Relaxed structures: Pnma MoO3(100) on Fd-3m Si(110)

3 cells of MoO3(100) on 2 of Si(110), with [001] along [1-10]; the film is strained by −1.6% and −1.8% in the plane and +2.4% along its normal. The learned potential PET-MAD placed the film on the substrate, for up to three pairs of terminations. DFT then relaxed up to 6 Å on each side of the interface, with the rest of the substrate held and the rest of the film rigid, and the same atoms of each slab alone.

The interface (4 H, 18 Mo, 54 O and 48 Si atoms), relaxed in r2SCAN+rVV10:
124
Lattice="3.8403 0 0 0 10.862 0 0 0 57.6" pbc="T T F"
H 0.008 2.223 6.81
H 1.932 4.58 6.81
H 0.008 7.654 6.81
H 1.932 10.011 6.81
Si 1.927 0.02 8.026
Si 0.008 1.355 8.027
Si 1.927 5.451 8.026
Si 0.008 6.786 8.027
Si 0.006 2.723 9.926
Si 1.927 4.077 9.925
Si 0.006 8.154 9.926
Si 1.927 9.508 9.925
Si 1.922 0.004 11.84
Si 0.004 1.359 11.839
Si 1.922 5.435 11.84
Si 0.004 6.79 11.839
Si 0 2.716 13.753
Si 1.92 4.073 13.753
Si 0 8.146 13.753
Si 1.92 9.504 13.753
Si 1.92 0 15.674
Si 0 1.358 15.674
Si 1.92 5.431 15.674
Si 0 6.789 15.674
Si 0 2.716 17.594
Si 1.92 4.073 17.594
Si 0 8.146 17.594
Si 1.92 9.504 17.594
Si 1.92 0 19.514
Si 0 1.358 19.514
Si 1.92 5.431 19.514
Si 0 6.789 19.514
Si 0 2.716 21.434
Si 1.92 4.073 21.434
Si 0 8.146 21.434
Si 1.92 9.504 21.434
Si 1.92 0 23.354
Si 0 1.358 23.354
Si 1.92 5.431 23.354
Si 0 6.789 23.354
Si 3.832 2.77 25.238
Si 1.928 9.451 25.244
Si 1.915 4.13 25.323
Si 0.011 8.099 25.313
Si 3.821 1.332 27.07
Si 1.883 10.851 27.098
Si 1.946 5.455 27.303
Si 0.026 6.86 27.346
Si 0.119 2.623 28.956
Si 2.058 3.89 29.106
Si 3.723 8.355 29.231
Si 1.877 9.791 29.189
O 2.149 0.153 30.266
O 2.194 4.664 30.544
O 3.287 7.434 30.553
O 2.455 2.277 32.096
Mo 2.185 0.409 32.21
O 0.468 0.444 32.338
Mo 2.147 4.085 32.352
Mo 3.079 7.65 32.42
O 2.621 9.433 32.388
O 0.439 4.017 32.47
O 0.927 7.702 32.661
O 2.603 5.883 32.796
O 2.52 0.5 34.348
O 2.51 3.949 34.459
O 2.664 7.714 34.595
O 0.664 2.198 34.946
O 0.678 5.805 34.944
O 0.68 9.595 34.923
Mo 2.739 2.216 35.196
Mo 2.578 5.854 35.197
Mo 2.604 9.526 35.201
O 2.606 2.236 36.858
O 2.606 5.857 36.858
O 2.606 9.477 36.858
O 0.687 0.423 37.497
O 0.687 4.044 37.497
O 0.687 7.665 37.497
Mo 0.819 0.443 39.165
Mo 0.819 4.064 39.165
Mo 0.819 7.684 39.165
O 2.551 0.489 39.417
O 2.551 4.109 39.417
O 2.551 7.73 39.417
O 0.532 2.27 39.733
O 0.532 5.891 39.733
O 0.532 9.511 39.733
O 0.568 0.454 41.582
O 0.568 4.074 41.582
O 0.568 7.695 41.582
O 2.389 2.244 41.905
O 2.389 5.864 41.905
O 2.389 9.485 41.905
Mo 0.281 2.273 42.153
Mo 0.281 5.893 42.153
Mo 0.281 9.514 42.153
O 0.409 2.284 43.821
O 0.409 5.905 43.821
O 0.409 9.526 43.821
O 2.329 0.474 44.47
O 2.329 4.095 44.47
O 2.329 7.715 44.47
Mo 2.202 0.472 46.136
Mo 2.202 4.093 46.136
Mo 2.202 7.714 46.136
O 0.47 0.471 46.396
O 0.47 4.092 46.396
O 0.47 7.713 46.396
O 2.485 2.282 46.7
O 2.485 5.902 46.7
O 2.485 9.523 46.7
O 2.438 0.471 48.565
O 2.438 4.092 48.565
O 2.438 7.712 48.565
O 0.613 2.282 48.899
O 0.613 5.903 48.899
O 0.613 9.523 48.899
Mo 2.715 2.278 49.145
Mo 2.715 5.899 49.145
Mo 2.715 9.52 49.145
O 2.58 2.28 50.805
O 2.58 5.9 50.805
O 2.58 9.521 50.805

The strained slab of Pnma MoO3(100) alone (18 Mo and 54 O atoms), relaxed in r2SCAN+rVV10:
72
Lattice="3.8403 0 0 0 10.862 0 0 0 33.6" pbc="T T F"
O 2.374 0.366 6.716
O 2.374 3.986 6.716
O 2.374 7.607 6.716
Mo 2.242 0.366 8.376
Mo 2.242 3.987 8.376
Mo 2.242 7.607 8.376
O 0.504 0.367 8.625
O 0.504 3.988 8.625
O 0.504 7.608 8.625
O 2.525 2.177 8.949
O 2.525 5.798 8.949
O 2.525 9.419 8.949
O 2.478 0.366 10.813
O 2.478 3.986 10.813
O 2.478 7.607 10.813
O 0.658 2.176 11.13
O 0.658 5.797 11.13
O 0.658 9.418 11.13
Mo 2.765 2.176 11.381
Mo 2.765 5.796 11.381
Mo 2.765 9.417 11.381
O 2.631 2.176 13.045
O 2.631 5.797 13.045
O 2.631 9.418 13.045
O 0.711 0.364 13.685
O 0.711 3.984 13.685
O 0.711 7.605 13.685
Mo 0.844 0.384 15.353
Mo 0.844 4.004 15.353
Mo 0.844 7.625 15.353
O 2.576 0.429 15.605
O 2.576 4.05 15.605
O 2.576 7.67 15.605
O 0.557 2.21 15.921
O 0.557 5.831 15.921
O 0.557 9.452 15.921
O 0.592 0.394 17.77
O 0.592 4.015 17.77
O 0.592 7.635 17.77
O 2.414 2.184 18.092
O 2.414 5.804 18.092
O 2.414 9.425 18.092
Mo 0.306 2.213 18.341
Mo 0.306 5.834 18.341
Mo 0.306 9.454 18.341
O 0.434 2.225 20.009
O 0.434 5.845 20.009
O 0.434 9.466 20.009
O 2.353 0.414 20.658
O 2.353 4.035 20.658
O 2.353 7.656 20.658
Mo 2.226 0.413 22.324
Mo 2.226 4.033 22.324
Mo 2.226 7.654 22.324
O 0.494 0.412 22.584
O 0.494 4.032 22.584
O 0.494 7.653 22.584
O 2.509 2.222 22.888
O 2.509 5.843 22.888
O 2.509 9.463 22.888
O 2.462 0.411 24.753
O 2.462 4.032 24.753
O 2.462 7.653 24.753
O 0.637 2.222 25.086
O 0.637 5.843 25.086
O 0.637 9.464 25.086
Mo 2.739 2.219 25.333
Mo 2.739 5.839 25.333
Mo 2.739 9.46 25.333
O 2.604 2.22 26.993
O 2.604 5.841 26.993
O 2.604 9.461 26.993
